Relaxed structures from a DFT study of the aqueous oxidation of the Si-Si bond of SiH2(OH)-Si(SiH3)2GeH3 (a cluster model of SiGe) by peracetic acid; 3 further explicit waters

They can include metastable forms and fragments. Learned potentials proposed many of the starting structures.

The reactants' complex (2 C, 1 Ge, 22 H, 7 O and 4 Si atoms, singlet), relaxed in B3LYP-D4 in a continuum of water:
36
pbc="F F F"
O 0.65 0.345 1.211
Si -0.693 1.316 1.181
Si -1.003 2.036 -1.023
Si -2.745 3.607 -1.032
Si -1.571 0.285 -2.475
Ge 0.999 3.099 -1.799
O 0.925 -2.812 -1.279
O -0.288 -2.479 -0.598
C -0.364 -2.995 0.65
C -1.676 -2.643 1.281
O 0.522 -3.646 1.166
O 3.105 -2.456 1.427
O 2.283 -0.665 -0.644
O 1.7 -0.954 3.258
H 0.985 -0.081 2.053
H -0.496 2.496 2.07
H -1.888 0.583 1.679
H -2.956 4.13 -2.408
H -4.017 2.991 -0.567
H -2.428 4.752 -0.138
H -2.121 0.856 -3.735
H -0.382 -0.533 -2.821
H -2.609 -0.593 -1.874
H 2.121 2.064 -2.019
H 0.745 3.822 -3.139
H 1.493 4.14 -0.772
H 1.477 -1.979 -1.119
H -2.308 -2.046 0.613
H -1.47 -2.081 2.204
H -2.19 -3.577 1.555
H 2.305 -1.503 2.697
H 2.332 -3.026 1.246
H 1.67 -0.193 -0.021
H 2.521 -0.022 -1.329
H 2.282 -0.418 3.817
H 3.091 -1.821 0.683

The products' complex (2 C, 1 Ge, 22 H, 7 O and 4 Si atoms, singlet), relaxed in B3LYP-D4 in a continuum of water:
36
pbc="F F F"
O -2.773 0.847 1.52
Si -1.498 0.97 2.534
Si 0.117 -1.482 1.56
Si -0.375 -1.822 -0.716
Si -1.213 -2.929 2.858
Ge 2.43 -1.918 1.997
O -0.192 0.116 1.98
O -0.025 1.711 -1.713
C 0.308 1.356 -2.849
C -0.668 1.256 -3.982
O 1.534 1.001 -3.151
O 1.507 1.939 0.57
O -2.628 1.945 -0.901
O 3.239 0.86 -1.192
H -2.722 1.272 0.615
H -1.028 2.364 2.675
H -1.936 0.388 3.819
H -0.48 -3.287 -0.956
H 0.692 -1.285 -1.596
H -1.667 -1.186 -1.079
H -2.662 -2.658 2.654
H -0.908 -2.788 4.306
H -0.926 -4.327 2.442
H 3.346 -1.088 1.075
H 2.726 -3.413 1.755
H 2.775 -1.581 3.462
H 3.436 -0.069 -0.994
H -0.176 1.44 -4.946
H -1.505 1.947 -3.828
H -1.063 0.226 -3.989
H 1.064 1.317 1.179
H 0.927 1.934 -0.225
H -2.844 2.889 -0.887
H -1.702 1.897 -1.242
H 2.166 0.972 -2.347
H 2.727 1.188 -0.408

An intermediate (2 C, 1 Ge, 22 H, 7 O and 4 Si atoms, singlet), relaxed in B3LYP-D4 in a continuum of water:
36
pbc="F F F"
O -0.766 1.961 1.136
Si -1.359 0.338 1.174
Si -0.027 -1.581 1.645
Si 0.595 -3.041 -0.076
Si -1.157 -2.822 3.281
Ge 1.979 -0.792 2.692
O -0.64 0.093 -0.53
O -1.094 1.124 -1.484
C -1.112 0.727 -2.759
C -0.857 -0.706 -3.085
O -1.335 1.611 -3.581
O -0.273 3.978 -2.449
O 1.975 0.771 -1.007
O 0.958 3.044 -0.377
H -0.895 2.43 1.973
H -1.724 0.469 2.666
H -2.747 0.154 0.657
H 1.534 -2.393 -1.03
H -0.595 -3.498 -0.845
H 1.27 -4.257 0.459
H -2.505 -3.245 2.809
H -1.346 -2.029 4.526
H -0.402 -4.054 3.641
H 3.027 -0.346 1.645
H 2.648 -1.874 3.571
H 1.685 0.426 3.598
H 0.491 3.419 -1.207
H -1.022 -0.866 -4.157
H -1.508 -1.357 -2.486
H 0.182 -0.957 -2.824
H -0.697 3.226 -2.922
H 0.317 4.395 -3.096
H 1.109 0.34 -0.806
H 2.584 0.442 -0.326
H 0.226 2.652 0.243
H 1.484 2.216 -0.668

A reactant or product on its own (1 Ge, 12 H, 2 O and 4 Si atoms, singlet), relaxed in B3LYP-D4 in a continuum of water:
19
pbc="F F F"
O -1.329 1.077 2.746
Si -2.045 -0.033 1.756
O -1.328 -0.075 0.284
Si 0.152 -0.113 -0.488
Si 1.469 1.693 0.246
Si -0.258 0.047 -2.794
Ge 1.268 -2.176 0.019
H -1.441 2.022 2.558
H -3.467 0.295 1.529
H -1.86 -1.324 2.449
H 1.901 1.507 1.656
H 0.708 2.968 0.151
H 2.681 1.797 -0.611
H 1.034 -0.01 -3.528
H -1.118 -1.078 -3.251
H -0.94 1.327 -3.126
H 1.495 -2.311 1.54
H 2.641 -2.223 -0.683
H 0.437 -3.388 -0.453
